Relaxed structures: P212121 As2O5(110) on R-3c Al2O3(0001)

1 cell of As2O5(110) on 4 of Al2O3(0001), with [001] along [10-10]; the film is strained by −1.7% and −5.0% in the plane and +2.6% along its normal. The learned potential PET-MAD placed the film on the substrate, for up to three pairs of terminations. DFT then relaxed up to 6 Å on each side of the interface, with the rest of the substrate held and the rest of the film rigid, and the same atoms of each slab alone.

The interface (64 Al, 40 As and 196 O atoms), relaxed in r2SCAN+rVV10:
300
Lattice="0 8.2256 0 -9.4981 0 0 0 0 51.2" pbc="T T F"
Al -4.748 2.742 6.614
Al 0.001 2.742 6.614
Al -7.123 6.855 6.614
Al -2.374 6.855 6.614
O -6.249 0.062 6.807
O -1.5 0.062 6.807
O -8.694 1.268 6.807
O -3.945 1.268 6.807
O -6.427 2.781 6.806
O -1.678 2.781 6.806
O -8.623 4.175 6.807
O -3.874 4.175 6.807
O -6.32 5.381 6.807
O -1.571 5.381 6.807
O -8.802 6.894 6.806
O -4.053 6.894 6.806
Al -7.123 1.37 7.69
Al -2.374 1.37 7.69
Al -4.749 5.483 7.69
Al 0 5.483 7.69
Al -4.749 0 7.953
Al 0 0 7.953
Al -7.123 4.112 7.953
Al -2.374 4.112 7.953
O -7.861 0.089 8.954
O -3.112 0.089 8.954
O -5.646 1.371 8.955
O -0.896 1.371 8.955
O -7.864 2.649 8.953
O -3.115 2.649 8.953
O -5.486 4.202 8.954
O -0.737 4.202 8.954
O -8.02 5.484 8.955
O -3.271 5.484 8.955
O -5.489 6.762 8.953
O -0.74 6.762 8.953
Al -4.749 2.741 9.829
Al 0 2.741 9.829
Al -7.123 6.854 9.829
Al -2.375 6.854 9.829
Al -7.124 1.371 10.285
Al -2.375 1.371 10.285
Al -4.749 5.484 10.285
Al 0 5.484 10.285
O -8.771 1.482 11.131
O -4.022 1.482 11.131
O -6.203 2.742 11.131
O -1.454 2.742 11.131
O -8.771 4.001 11.131
O -4.022 4.001 11.131
O -6.396 5.595 11.131
O -1.647 5.595 11.131
O -8.578 6.855 11.131
O -3.829 6.855 11.131
O -6.396 8.114 11.131
O -1.647 8.114 11.131
Al -4.749 0 11.969
Al 0 0 11.969
Al -7.124 4.113 11.969
Al -2.375 4.113 11.969
Al -4.749 2.742 12.452
Al 0 2.742 12.452
Al -7.124 6.855 12.452
Al -2.375 6.855 12.452
O -8.044 0 13.29
O -3.295 0 13.29
O -5.476 1.26 13.29
O -0.727 1.26 13.29
O -7.851 2.853 13.29
O -3.102 2.853 13.29
O -5.669 4.113 13.29
O -0.92 4.113 13.29
O -7.851 5.372 13.29
O -3.102 5.372 13.29
O -5.476 6.966 13.29
O -0.727 6.966 13.29
Al -7.124 1.371 14.128
Al -2.375 1.371 14.128
Al -4.749 5.484 14.128
Al 0 5.484 14.128
Al -4.749 0 14.61
Al 0 0 14.61
Al -7.124 4.113 14.61
Al -2.375 4.113 14.61
O -6.396 0.111 15.448
O -1.647 0.111 15.448
O -8.578 1.371 15.448
O -3.829 1.371 15.448
O -6.396 2.631 15.448
O -1.647 2.631 15.448
O -8.771 4.224 15.448
O -4.022 4.224 15.448
O -6.203 5.484 15.448
O -1.454 5.484 15.448
O -8.771 6.743 15.448
O -4.022 6.743 15.448
Al -4.749 2.742 16.287
Al 0 2.742 16.287
Al -7.124 6.855 16.287
Al -2.375 6.855 16.287
Al -7.124 1.371 16.769
Al -2.375 1.371 16.769
Al -4.749 5.484 16.769
Al 0 5.484 16.769
O -5.476 1.482 17.607
O -0.727 1.482 17.607
O -8.044 2.742 17.607
O -3.295 2.742 17.607
O -5.476 4.001 17.607
O -0.727 4.001 17.607
O -7.851 5.595 17.607
O -3.102 5.595 17.607
O -5.669 6.855 17.607
O -0.92 6.855 17.607
O -7.851 8.114 17.607
O -3.102 8.114 17.607
Al -9.494 0.006 18.421
Al -2.401 4.096 18.413
Al -4.751 0.015 18.477
Al -7.099 4.111 18.453
Al -9.482 2.711 18.938
Al -7.074 6.884 18.944
Al -2.43 6.871 18.905
Al -4.755 2.725 18.952
O -8.725 1.248 19.749
O -3.856 4.114 19.724
O -1.67 5.362 19.733
O -6.2 0.038 19.786
O -3.981 1.253 19.762
O -6.413 2.849 19.773
O -1.6 2.863 19.795
O -8.594 4.142 19.82
O -8.741 6.944 19.753
O -4.044 6.94 19.776
O -1.441 8.158 19.803
O -6.448 5.401 19.858
Al -0.06 5.507 20.369
Al -2.359 1.346 20.801
Al -7.076 1.387 20.841
Al -4.793 5.496 20.826
Al -9.403 0.034 21.007
Al -2.452 4.044 20.982
Al -4.747 0.026 21.086
Al -7.081 4.079 21.105
O -0.847 1.286 21.844
O -3.236 5.377 21.809
O -7.878 0.05 21.92
O -3.138 0.055 21.914
O -7.866 2.725 21.92
O -3.056 2.666 21.86
O -5.531 4.191 21.926
O -0.635 6.623 21.877
O -5.563 1.377 21.972
O -5.455 6.846 21.983
O -0.625 4.221 22.165
Al -2.435 6.789 22.258
Al -4.665 2.792 22.513
O -7.877 5.534 22.58
Al -9.401 2.474 22.668
Al -6.9 7.191 22.879
As -9.484 5.533 23.29
O -2.007 6.312 23.92
O -9.073 1.468 24.094
O -4.142 3.193 24.171
O -8.973 6.912 24.324
O -0.191 4.322 24.557
O -6.618 7.846 24.579
O -4.272 6.008 24.869
As -0.044 0.2 25.002
O -1.732 0.324 25.009
O -4.044 0.212 25.091
As -2.876 7.158 25.151
As -4.299 4.351 25.321
O -7.849 2.976 25.436
As -5.629 0.141 25.818
O -5.826 4.403 25.993
O -5.607 1.824 26.095
As -9.204 3.889 26.279
O -2.992 4.085 26.376
O -8.841 0.049 26.523
O -2.402 6.773 26.702
O -0.498 2.425 26.767
As -6.749 3.05 26.792
O -0.749 5.035 27.084
O -5.731 7.482 27.226
O -7.912 4.39 27.329
As -2.425 5.229 27.681
O -7.515 1.778 27.817
As -9.175 1.261 27.948
O -1.331 0.56 28.036
O -4.14 5.625 28.096
O -5.686 3.312 28.251
O -2.499 3.821 28.831
O -3.633 8.212 28.779
As -4.916 6.968 28.981
O -6.415 5.981 29.118
O -1.71 6.198 29.065
O -8.579 8.1 29.077
O -0.127 2.292 29.33
As -2.028 7.859 29.256
As -6.315 4.31 29.464
O -5.804 0.114 29.8
O -7.929 4.122 29.846
As -7.411 0.173 30.285
As -2.167 3.801 30.493
O -5.146 3.989 30.646
O -4.208 6.492 30.559
O -7.33 1.817 30.687
O -2.55 2.175 30.766
As -8.805 2.847 30.79
O -1.52 8.059 30.833
O -0.564 4.163 30.943
O -7.969 7.492 31.581
O -2.872 4.719 31.713
As -4.606 5.286 31.835
O -0.148 1.7 31.887
As -1.822 1.169 32.101
O -6.292 5.745 32.123
O -3.523 0.564 32.176
O -7.939 3.45 32.3
O -5.823 8.223 32.94
O -4.837 3.894 33.06
O -3.946 6.253 33.216
As -7.1 6.967 33.151
O -8.569 5.961 33.315
O -1.265 8.064 33.259
O -2.251 2.293 33.439
As -4.226 7.904 33.423
As -8.501 4.297 33.628
O -7.99 0.114 33.974
O -0.617 4.122 34.02
As -0.099 0.173 34.459
As -4.353 3.801 34.668
O -6.394 6.492 34.734
O -7.333 3.989 34.821
O -0.018 1.817 34.861
O -4.736 2.175 34.941
As -1.493 2.847 34.965
O -3.707 8.059 35.007
O -2.75 4.163 35.117
O -0.657 7.492 35.756
O -5.058 4.719 35.887
As -6.792 5.286 36.009
O -2.334 1.7 36.061
As -4.008 1.169 36.276
O -8.478 5.745 36.297
O -5.709 0.564 36.351
O -0.627 3.45 36.475
O -8.009 8.223 37.114
O -7.023 3.894 37.235
As -9.287 6.967 37.326
O -6.132 6.253 37.391
O -3.451 8.064 37.434
O -1.257 5.961 37.489
O -4.437 2.293 37.613
As -6.412 7.904 37.597
As -1.189 4.297 37.802
O -0.678 0.114 38.149
O -2.803 4.122 38.195
As -2.285 0.173 38.634
As -6.537 3.762 38.815
O -8.586 6.486 38.898
O -2.208 1.822 39.033
O -6.832 2.104 39.01
O -0.009 3.966 38.966
As -3.681 2.854 39.16
O -5.881 7.99 39.182
O -4.96 4.132 39.307
O -2.829 7.496 39.948
O -7.269 4.681 40.02
As -8.972 5.263 40.148
O -4.5 1.653 40.219
As -6.15 1.117 40.388
O -7.918 0.635 40.462
O -1.132 5.782 40.482
O -2.901 3.463 40.698
O -0.725 0.044 41.398
O -9.249 3.853 41.366
O -8.203 6.313 41.478
As -2.01 6.959 41.533
O -6.684 2.448 41.571
As -8.59 7.941 41.677
O -5.721 8.147 41.661
O -3.402 5.871 41.775
As -3.233 4.198 42.193
O -2.922 0.026 42.439
O -4.922 4.278 42.796
As -4.564 0.135 42.975
As -6.019 2.952 43.048
As -9.056 4.084 43.02
O -4.553 1.885 43.146
O -8.142 0.124 43.255
O -2.09 3.737 43.258
O -7.356 4.282 43.328
O -1.358 6.284 43.273
O -0.073 5.76 43.578
O -9.373 2.557 43.777
O -5.016 7.506 44.253
O -6.709 2.09 44.438
As -8.31 1.335 44.591

The strained slab of P212121 As2O5(110) alone (40 As and 100 O atoms), relaxed in r2SCAN+rVV10:
140
Lattice="0 8.2256 0 -9.4981 0 0 0 0 34.56" pbc="T T F"
As -0.212 5.335 6.752
O -8.773 0.953 7.023
O -1.897 5.842 7.017
O -3.661 3.096 7.158
O -8.877 6.457 7.842
O -0.188 3.958 7.929
O -1.54 8.202 7.982
O -4.104 5.828 8.099
As -9.298 8.148 8.129
As -2.667 6.872 8.235
O -6.739 1.998 8.324
O -3.862 8.221 8.275
O -6.579 0.567 8.399
As -3.997 4.092 8.363
O -5.561 4.105 9.065
As -5.136 0.256 9.364
As -9.369 3.765 9.581
O -2.784 3.998 9.626
O -0.268 2.149 9.82
O -2.171 6.59 9.844
O -8.862 8.033 9.8
O -4.828 1.773 10.005
As -6.393 2.796 9.954
O -7.745 4.037 9.958
O -5.582 7.346 10.502
O -0.589 4.826 10.657
O -7.335 1.591 10.928
As -2.394 5.159 10.93
As -9.029 1.064 11.112
O -1.264 0.509 11.277
O -4.075 5.56 11.308
O -5.655 3.357 11.483
O -3.565 8.139 11.995
O -2.499 3.747 12.079
As -4.844 6.895 12.204
O -1.691 6.132 12.316
O -8.488 7.972 12.291
O -6.367 5.935 12.356
O -9.464 2.211 12.47
As -1.962 7.801 12.474
As -6.263 4.28 12.718
O -5.739 0.037 13.018
O -7.863 4.044 13.065
As -7.345 0.095 13.504
As -2.101 3.724 13.712
O -4.143 6.414 13.778
O -7.264 1.74 13.905
O -5.081 3.911 13.865
O -2.484 2.098 13.985
As -8.74 2.769 14.009
O -1.455 7.982 14.051
O -0.498 4.085 14.162
O -7.904 7.414 14.8
O -2.806 4.642 14.931
O -0.082 1.623 15.105
As -4.54 5.208 15.053
As -1.756 1.092 15.32
O -6.226 5.667 15.341
O -3.457 0.487 15.395
O -7.873 3.372 15.519
O -5.757 8.145 16.159
O -4.771 3.817 16.279
O -3.88 6.176 16.435
As -7.035 6.89 16.37
O -8.503 5.883 16.533
O -1.199 7.987 16.478
As -4.16 7.827 16.641
O -2.185 2.215 16.657
As -8.436 4.22 16.846
O -7.925 0.037 17.193
O -0.551 4.044 17.239
As -0.033 0.095 17.678
As -4.287 3.724 17.886
O -7.267 3.911 18.039
O -6.329 6.414 17.952
O -9.45 1.74 18.08
O -4.67 2.098 18.159
As -1.428 2.769 18.183
O -3.641 7.982 18.226
O -2.685 4.085 18.336
O -0.592 7.414 18.974
O -4.992 4.642 19.106
As -6.726 5.208 19.228
O -2.268 1.623 19.28
As -3.942 1.092 19.494
O -8.412 5.667 19.516
O -5.643 0.487 19.57
O -0.561 3.372 19.693
O -7.943 8.145 20.333
O -6.957 3.817 20.453
As -9.221 6.89 20.545
O -6.066 6.176 20.609
O -1.191 5.883 20.708
O -3.385 7.987 20.652
O -4.372 2.215 20.832
As -6.346 7.827 20.816
As -1.124 4.22 21.021
O -0.613 0.037 21.367
O -2.737 4.044 21.414
As -2.22 0.095 21.853
As -6.471 3.685 22.034
O -8.521 6.409 22.116
O -6.766 2.027 22.228
O -9.442 3.888 22.184
O -2.142 1.744 22.251
As -3.615 2.776 22.379
O -5.815 7.913 22.401
O -4.894 4.055 22.526
O -7.203 4.604 23.238
O -2.763 7.418 23.167
O -4.434 1.576 23.437
As -8.906 5.185 23.367
As -6.085 1.04 23.607
O -7.852 0.557 23.681
O -1.066 5.704 23.701
O -2.836 3.386 23.917
O -9.184 3.776 24.584
O -0.659 8.192 24.616
O -8.137 6.235 24.697
O -6.618 2.37 24.79
As -1.944 6.882 24.752
As -8.524 7.863 24.895
O -5.655 8.069 24.88
O -3.336 5.793 24.994
As -3.168 4.121 25.412
O -2.856 8.174 25.657
O -4.856 4.2 26.015
As -4.499 0.057 26.193
As -8.991 4.006 26.238
As -5.953 2.875 26.267
O -4.487 1.807 26.365
O -8.076 0.046 26.474
O -2.025 3.66 26.477
O -7.291 4.204 26.546
O -1.292 6.206 26.491
O -0.008 5.682 26.796
O -9.307 2.479 26.996
O -4.951 7.429 27.471
O -6.643 2.012 27.656
As -8.244 1.257 27.81
